Relaxed surfaces of Na2ICl (R-3m)

Miller indices refer to the conventional cell with roughly a = 4.2 Å, c = 20.7 Å. A slab's termination, or an adsorbate's site, needn't be the most stable one. Unless it was free, the lattice is the bulk crystal's, which may come from another functional.

A (10-14) slab (5 Cl, 5 I and 10 Na atoms), relaxed in r2SCAN+rVV10:
20
Lattice="4.248 0 0 0 8.4734 0 0 0 27.0756" pbc="T T F"
I 2.124 2.09 7.267
Na 0 4.449 7.523
Cl 2.124 6.405 7.666
Na 0 8.294 7.725
Na 2.124 6.513 10.438
Cl 0 0.001 10.537
Na 2.124 1.908 10.543
I 0 4.18 10.558
Na 0 0.203 13.393
Cl 2.124 2.107 13.538
I 2.124 6.344 13.538
Na 0 4.011 13.683
I 0 0.034 16.517
Na 2.124 2.306 16.532
Cl 0 4.214 16.539
Na 2.124 6.175 16.638
Na 0 4.394 19.351
Cl 2.124 6.282 19.409
Na 0 8.239 19.553
I 2.124 2.124 19.809

A (10-11) slab (8 Cl, 8 I and 16 Na atoms), relaxed in r2SCAN+rVV10:
32
Lattice="7.3317 0 0 2.4613 8.1316 0 0 0 29.309" pbc="T T F"
I 2.921 8.018 7.046
Na 2.837 1.18 8.42
Na 4.161 5.609 8.406
Cl 4.885 2.986 9.26
Cl 6.282 6.977 9.465
Na 6.152 0.378 9.667
Na 7.08 4.492 10.321
I 1.22 1.869 10.951
I 2.487 5.883 10.958
Na 3.926 3.206 11.903
Na 5.17 7.354 11.971
Cl 4.911 0.744 12.894
Cl 6.124 4.792 12.904
Na 8.375 6.375 13.746
Na 7.116 2.253 13.792
I 2.45 3.699 14.636
I 3.703 7.754 14.673
Na 3.908 1.068 15.517
Na 5.11 5.077 15.563
Cl 6.113 2.577 16.415
Cl 7.361 6.66 16.405
Na 8.315 4.098 17.338
Na 7.098 0.115 17.406
I 2.472 1.452 18.358
I 3.666 5.57 18.351
Na 6.405 6.96 18.988
Na 4.872 2.943 19.642
Cl 7.203 4.475 19.844
Cl 6.139 0.335 20.049
Na 0.855 2.141 20.889
Na 1.992 5.843 20.903
I 3.232 3.434 22.263

A (21-34) slab (8 Cl, 8 I and 16 Na atoms), relaxed in r2SCAN+rVV10:
32
Lattice="7.3317 0 0 2.4613 10.9663 0 0 0 24.3356" pbc="T T F"
I 8.569 10.398 7.16
Na 2.851 7.633 7.591
Na 4.812 2.389 7.683
Cl 3.869 5.036 7.682
I 7.494 3.323 8.597
Na 1.268 0.373 8.849
Na 5.919 6.069 9.027
Cl 4.895 8.753 8.99
Na 7.166 9.961 10.023
Cl 3.668 1.63 10.105
Na 2.708 4.357 10.062
I 8.553 7.154 10.118
Na 5.939 2.827 11.477
Na 3.9 8.165 11.486
I 7.268 0.007 11.552
Cl 4.905 5.454 11.565
I 1.294 3.83 12.784
Na 7.123 6.639 12.849
Cl 6.119 9.35 12.771
Na 2.624 1.011 12.859
Cl 4.894 2.208 14.231
I 2.471 7.65 14.218
Na 3.857 4.843 14.313
Na 8.316 10.447 14.273
Cl 6.128 6.051 15.346
Na 5.105 8.735 15.308
Na 7.294 3.465 15.487
I 1.068 0.515 15.739
Na 3.75 1.449 16.652
Na 8.173 7.171 16.744
Cl 7.155 9.768 16.654
I 2.454 4.406 17.176

A (10-17) slab (14 Cl, 14 I and 28 Na atoms), relaxed in r2SCAN+rVV10:
56
Lattice="8.496 0 0 -2.124 11.0193 0 0 0 30.9671" pbc="T T F"
I 6.389 10.629 7.185
Na -0.151 8.691 8.308
Na 4.413 8.707 8.305
Cl 2.134 7.16 8.635
Cl 6.375 6.85 8.783
Na -0.014 5.012 9.101
Na 4.241 5.059 9.1
I 2.146 2.82 9.501
I 6.337 2.771 9.524
Na 0.004 0.643 10.141
Na 4.239 0.758 10.538
Cl 0.043 9.838 10.855
Cl 4.211 9.828 10.859
Na 2.129 7.915 11.332
Na 6.368 7.894 11.368
I 0.014 5.711 12.075
I 4.235 5.699 12.084
Na 6.388 3.501 12.647
Na 2.108 3.492 12.66
Cl 0.002 1.63 13.098
Cl 4.244 1.647 13.163
Na -0.023 10.768 13.562
Na 4.271 10.77 13.564
I 2.122 8.6 14.354
I 6.374 8.582 14.362
Na 4.239 6.389 15.125
Na 0.009 6.401 15.152
Cl 2.118 4.519 15.492
Cl 6.378 4.523 15.475
Na -0.009 2.64 15.815
Na 4.257 2.653 15.842
I 6.373 0.442 16.613
I 2.122 0.459 16.605
Na 2.101 9.291 17.403
Na 6.395 9.293 17.405
Cl 4.252 7.394 17.804
Cl -0.002 7.411 17.869
Na 2.108 5.541 18.32
Na 6.388 5.55 18.307
I -0.014 3.33 18.892
I 4.26 3.342 18.883
Na 2.128 1.147 19.599
Na 6.367 1.126 19.635
Cl 2.161 10.233 20.108
Cl 6.329 10.222 20.112
Na 4.257 8.283 20.429
Na -0.004 8.398 20.826
I 2.159 6.27 21.443
I 6.35 6.222 21.466
Na 0.014 4.029 21.866
Na 4.255 3.983 21.867
Cl 2.121 2.191 22.184
Cl 6.362 1.882 22.332
Na 4.083 0.335 22.662
Na 0.151 0.351 22.659
I -0.017 9.432 23.782
